Relaxed structures: P63/mmc Hf2S(10-12) on R-3m AgInO2(01-12)

1 cell of Hf2S(10-12) on 2 of AgInO2(01-12), with [1-210] along [2-1-10]; the film is strained by +0.6% and −2.7% in the plane and +0.7% along its normal. The learned potential PET-MAD placed the film on the substrate, for up to three pairs of terminations. DFT then relaxed up to 6 Å on each side of the interface, with the rest of the substrate held and the rest of the film rigid, and the same atoms of each slab alone.

The interface (18 Ag, 20 Hf, 18 In, 36 O and 10 S atoms), relaxed in r2SCAN+rVV10:
102
Lattice="3.2755 0 0 0 13.1633 0 0 0 50.4" pbc="T T F"
O 3.275 2.051 7.103
O 3.275 8.633 7.103
In 1.637 3.17 7.741
In 1.637 9.751 7.741
Ag 0.001 0.081 7.795
Ag 0.001 6.663 7.795
O 0 4.594 8.204
O 0 11.176 8.204
O 1.638 2.88 9.873
O 1.638 9.462 9.873
In 0 4.196 10.376
In 0 10.778 10.376
Ag 1.64 0.893 10.46
Ag 1.64 7.475 10.46
O 1.638 5.473 10.991
O 1.638 12.055 10.991
O 0 3.678 12.504
O 0 10.26 12.504
Ag 0 1.691 13.1
In 1.638 4.982 13.1
Ag 0 8.273 13.1
In 1.638 11.564 13.1
O 0 6.286 13.696
O 0 12.868 13.696
O 1.638 4.493 15.221
O 1.638 11.075 15.221
Ag 1.638 2.506 15.817
In 0 5.797 15.817
Ag 1.638 9.088 15.817
In 0 12.379 15.817
O 1.638 0.519 16.413
O 1.638 7.101 16.413
O 0 5.309 17.938
O 0 11.89 17.938
In 1.638 0.031 18.534
Ag 0 3.321 18.534
In 1.638 6.612 18.534
Ag 0 9.903 18.534
O 0 1.334 19.131
O 0 7.916 19.131
O 1.638 6.123 20.655
O 1.638 12.705 20.655
In 0 0.846 21.251
Ag 1.638 4.136 21.251
In 0 7.427 21.251
Ag 1.638 10.718 21.251
O 1.638 2.15 21.847
O 1.638 8.731 21.847
O 0 0.357 23.372
O 0 6.939 23.372
In 1.638 1.661 23.968
Ag 0 4.952 23.968
In 1.638 8.242 23.968
Ag 0 11.533 23.968
O 0 2.964 24.564
O 0 9.546 24.564
O 1.638 1.082 26.112
O 1.638 7.812 26.075
Ag 1.637 5.708 26.279
In 0 2.382 26.695
In 0.001 9.139 26.705
Ag 1.638 12.288 26.807
O 1.637 3.707 27.048
O 1.638 10.344 27.5
Ag 3.273 6.286 28.535
O 0.001 8.426 28.726
O 0 2.185 28.898
In 1.635 4.183 29.135
Ag 1.636 0.02 29.568
In 1.638 9.426 29.653
O 1.638 6.494 30.742
Hf 3.275 2.287 30.822
Hf 0 5.706 31.521
O 1.637 11.773 31.824
Hf 3.275 12.707 32.613
S 1.637 1.568 32.736
S 0 8.002 32.741
Hf 1.637 9.972 32.709
Hf 1.638 3.95 33.688
Hf 1.637 6.865 34.377
Hf 1.638 0.792 35.253
S 1.637 9.359 35.312
S 0 2.812 35.378
Hf 3.275 11.382 35.368
Hf 0 5.24 36.329
Hf 3.275 8.216 36.996
Hf 0.002 2.082 37.89
S 0 10.66 37.941
S 1.637 4.11 38.001
Hf 1.637 12.684 38.046
Hf 1.64 6.558 38.961
Hf 1.636 9.514 39.688
Hf 1.637 3.384 40.496
S 1.638 11.983 40.537
S 0 5.425 40.614
Hf 3.274 0.799 40.679
Hf 0.004 7.841 41.689
Hf 3.274 10.938 42.178
Hf 0.005 4.653 43.067
Hf 1.643 2.086 43.177
S 0.006 0.13 43.272
S 1.642 6.666 43.314

The strained slab of P63/mmc Hf2S(10-12) alone (20 Hf and 10 S atoms), relaxed in r2SCAN+rVV10:
30
Lattice="3.2755 0 0 0 13.1633 0 0 0 25.6" pbc="T T F"
Hf 0.002 2.557 6.737
Hf 0.002 5.435 7.373
S 0.002 7.96 8.024
Hf 0.002 12.607 8.183
S 1.64 1.462 8.352
Hf 1.639 10.031 8.383
Hf 1.64 3.864 9.297
Hf 1.639 6.896 9.825
Hf 1.64 0.741 10.821
S 1.639 9.303 10.837
S 0.002 2.769 10.971
Hf 0.002 11.335 10.965
Hf 0.002 5.237 11.847
Hf 0.001 8.181 12.544
Hf 0.004 2.046 13.438
S 1.639 4.074 13.549
S 0.002 10.625 13.489
Hf 1.639 12.649 13.594
Hf 1.642 6.523 14.51
Hf 1.638 9.479 15.237
Hf 1.639 3.349 16.045
S 1.64 11.948 16.086
Hf 0 0.764 16.227
S 0.002 5.39 16.162
Hf 0.005 7.806 17.237
Hf 0.001 10.902 17.726
Hf 0.007 4.618 18.615
Hf 1.645 2.051 18.725
S 0.008 0.095 18.82
S 1.644 6.631 18.862

The interface (18 Ag, 20 Hf, 18 In, 36 O and 10 S atoms), relaxed in r2SCAN+rVV10:
102
Lattice="3.2755 0 0 0 13.1633 0 0 0 50.4" pbc="T T F"
O 3.275 2.051 6.929
O 3.275 8.633 6.929
Ag 0.001 0.081 7.622
In 1.637 3.17 7.568
Ag 0.001 6.663 7.622
In 1.637 9.751 7.568
O 0 4.594 8.031
O 0 11.176 8.031
O 1.638 2.88 9.7
O 1.638 9.462 9.7
In 0 4.196 10.203
In 0 10.778 10.203
Ag 1.64 0.893 10.287
Ag 1.64 7.475 10.287
O 1.638 5.473 10.818
O 1.638 12.055 10.818
O 0 3.678 12.331
O 0 10.26 12.331
Ag 0 1.691 12.927
In 1.638 4.982 12.927
Ag 0 8.273 12.927
In 1.638 11.564 12.927
O 0 6.286 13.523
O 0 12.868 13.523
O 1.638 4.493 15.048
O 1.638 11.075 15.048
Ag 1.638 2.506 15.644
In 0 5.797 15.644
Ag 1.638 9.088 15.644
In 0 12.379 15.644
O 1.638 0.519 16.24
O 1.638 7.101 16.24
O 0 5.309 17.765
O 0 11.89 17.765
In 1.638 0.031 18.361
Ag 0 3.321 18.361
In 1.638 6.612 18.361
Ag 0 9.903 18.361
O 0 1.334 18.957
O 0 7.916 18.957
O 1.638 6.123 20.482
O 1.638 12.705 20.482
In 0 0.846 21.078
Ag 1.638 4.136 21.078
In 0 7.427 21.078
Ag 1.638 10.718 21.078
O 1.638 2.15 21.674
O 1.638 8.731 21.674
O 0 0.357 23.199
O 0 6.939 23.199
In 1.638 1.661 23.795
Ag 0 4.952 23.795
In 1.638 8.242 23.795
Ag 0 11.533 23.795
O 0 2.964 24.391
O 0 9.546 24.391
O 1.635 1.21 25.924
O 1.64 7.722 25.938
Ag 1.637 12.345 26.306
Ag 1.637 5.701 26.42
In 3.272 2.482 26.511
In 0.003 9.018 26.509
O 1.641 10.365 26.864
O 1.634 3.751 27.19
O 0.007 9.072 28.709
O 3.266 1.893 28.756
Ag 3.27 12.779 28.797
In 1.644 10.446 29.02
In 1.628 3.135 29.226
O 0.029 4.654 30.022
Ag 0.023 7.686 30.369
Hf 1.666 5.511 31.154
O 0.025 12.734 31.346
Hf 1.663 11.712 32.089
S 1.663 3.151 32.271
S 0.026 9.787 32.297
Hf 0.025 1.167 32.597
Hf 0.028 7.293 33.162
Hf 0.026 4.366 33.94
Hf 0.026 10.52 34.785
S 1.665 8.457 34.908
S 0.026 1.954 34.983
Hf 1.664 13.085 34.968
Hf 1.664 6.023 35.888
Hf 1.664 3.074 36.634
S 1.664 0.611 37.52
Hf 1.666 9.189 37.469
S 0.025 7.161 37.58
Hf 0.025 11.75 37.625
Hf 0.026 4.723 38.521
Hf 0.025 1.744 39.248
Hf 0.025 7.88 40.066
S 0.027 12.45 40.131
S 1.663 5.865 40.19
Hf 1.661 10.447 40.259
Hf 1.663 3.464 41.183
Hf 1.666 0.363 41.864
Hf 1.667 6.649 42.632
Hf 0.029 9.189 42.758
S 1.667 11.107 42.843
S 0.025 4.596 42.96
Hf 0.025 2.129 43.537

The strained slab of P63/mmc Hf2S(10-12) alone (20 Hf and 10 S atoms), relaxed in r2SCAN+rVV10:
30
Lattice="3.2755 0 0 0 13.1633 0 0 0 25.6" pbc="T T F"
Hf 1.663 5.667 6.669
S 1.663 3.215 7.354
S 0.026 9.821 7.502
Hf 1.663 11.771 7.554
Hf 0.025 1.154 7.699
Hf 0.025 7.335 8.431
Hf 0.025 4.315 9.159
Hf 0.025 10.475 10.076
S 0.025 1.89 10.152
S 1.663 8.447 10.197
Hf 1.663 13.019 10.286
Hf 1.662 5.995 11.104
Hf 1.663 3.046 11.833
Hf 1.665 9.169 12.721
S 1.663 0.591 12.773
S 0.024 7.141 12.832
Hf 0.024 11.73 12.877
Hf 0.025 4.703 13.773
Hf 0.024 1.724 14.5
Hf 0.024 7.86 15.318
S 1.662 5.845 15.442
S 0.026 12.43 15.384
Hf 1.66 10.427 15.512
Hf 1.662 3.444 16.436
Hf 1.665 0.343 17.116
Hf 1.665 6.629 17.884
Hf 0.028 9.169 18.011
S 1.666 11.086 18.096
S 0.024 4.575 18.213
Hf 0.024 2.109 18.79

The interface (18 Ag, 20 Hf, 18 In, 36 O and 10 S atoms), relaxed in r2SCAN+rVV10:
102
Lattice="3.2755 0 0 0 13.1633 0 0 0 50.4" pbc="T T F"
O 3.275 2.051 6.667
O 3.275 8.633 6.667
In 1.637 3.17 7.306
In 1.637 9.751 7.306
Ag 0.001 0.081 7.359
Ag 0.001 6.663 7.359
O 0 4.594 7.768
O 0 11.176 7.768
O 1.638 2.88 9.437
O 1.638 9.462 9.437
In 0 4.196 9.94
In 0 10.778 9.94
Ag 1.64 0.893 10.024
Ag 1.64 7.475 10.024
O 1.638 5.473 10.555
O 1.638 12.055 10.555
O 0 3.678 12.068
O 0 10.26 12.068
Ag 0 1.691 12.665
In 1.638 4.982 12.665
Ag 0 8.273 12.665
In 1.638 11.564 12.665
O 0 6.286 13.261
O 0 12.868 13.261
O 1.638 4.493 14.785
O 1.638 11.075 14.785
Ag 1.638 2.506 15.382
In 0 5.797 15.382
Ag 1.638 9.088 15.382
In 0 12.379 15.382
O 1.638 0.519 15.978
O 1.638 7.101 15.978
O 0 5.309 17.502
O 0 11.89 17.502
In 1.638 0.031 18.099
Ag 0 3.321 18.099
In 1.638 6.612 18.099
Ag 0 9.903 18.099
O 0 1.334 18.695
O 0 7.916 18.695
O 1.638 6.123 20.22
O 1.638 12.705 20.22
In 0 0.846 20.816
Ag 1.638 4.136 20.816
In 0 7.427 20.816
Ag 1.638 10.718 20.816
O 1.638 2.15 21.412
O 1.638 8.731 21.412
O 0 0.357 22.937
O 0 6.939 22.937
In 1.638 1.661 23.533
Ag 0 4.952 23.533
In 1.638 8.242 23.533
Ag 0 11.533 23.533
O 0 2.964 24.129
O 0 9.546 24.129
O 1.638 1.227 25.646
O 1.638 7.733 25.685
Ag 1.638 12.386 26.095
In 0 9.09 26.241
In 0.001 2.474 26.267
Ag 1.639 5.757 26.287
O 1.638 10.405 26.619
O 1.639 3.779 26.899
O 0.001 1.892 28.389
O 0.001 8.988 28.434
Ag 0.001 6.742 28.472
In 1.639 10.407 28.805
Ag 0.003 12.771 28.815
In 1.639 3.175 29.009
O 0.002 5.97 30.693
O 0.004 12.636 31.448
Hf 0.002 4.037 31.567
S 0.001 8.783 31.691
S 1.64 2.108 31.839
Hf 1.64 6.716 31.755
Hf 1.642 12.778 32.513
Hf 1.638 9.705 33.458
Hf 1.64 2.719 34.287
S 1.639 7.286 34.307
S 0.003 0.685 34.406
Hf 0.002 5.268 34.416
Hf 0.001 11.402 35.29
Hf 0.002 8.411 36.026
Hf 0.003 1.378 36.906
S 0.002 5.963 36.958
S 1.638 12.513 37.017
Hf 1.638 3.939 37.062
Hf 1.639 10.075 37.959
Hf 1.638 7.113 38.663
Hf 1.637 0.057 39.529
S 1.639 4.648 39.552
S 0.001 11.198 39.642
Hf 3.274 2.633 39.691
Hf 0.002 8.807 40.635
Hf 0 5.756 41.254
Hf 0.006 11.958 42.098
Hf 1.643 1.327 42.219
S 0.006 3.348 42.228
S 1.641 9.904 42.431
Hf 1.638 7.416 43.073
Hf 1.643 4.587 43.767

The strained slab of P63/mmc Hf2S(10-12) alone (20 Hf and 10 S atoms), relaxed in r2SCAN+rVV10:
30
Lattice="3.2755 0 0 0 13.1633 0 0 0 25.6" pbc="T T F"
S 1.64 2.01 6.736
S 0.002 8.536 6.675
Hf 0.003 3.968 6.875
Hf 1.64 6.547 6.979
Hf 1.64 12.853 7.855
Hf 1.639 9.728 8.346
Hf 1.64 2.682 9.343
S 1.64 7.314 9.434
S 0.003 0.667 9.51
Hf 0.002 5.268 9.572
Hf 0.002 11.385 10.378
Hf 0.002 8.445 11.099
Hf 0.004 1.408 12.001
S 0.002 5.993 12.053
S 1.639 12.543 12.112
Hf 1.639 3.969 12.157
Hf 1.64 10.105 13.053
Hf 1.639 7.143 13.758
Hf 1.638 0.087 14.624
S 1.64 4.678 14.647
S 0.002 11.228 14.737
Hf 3.275 2.663 14.786
Hf 0.003 8.837 15.73
Hf 0 5.786 16.349
Hf 0.006 11.988 17.193
Hf 1.644 1.357 17.314
S 0.007 3.378 17.322
S 1.642 9.934 17.526
Hf 1.639 7.446 18.168
Hf 1.644 4.617 18.861
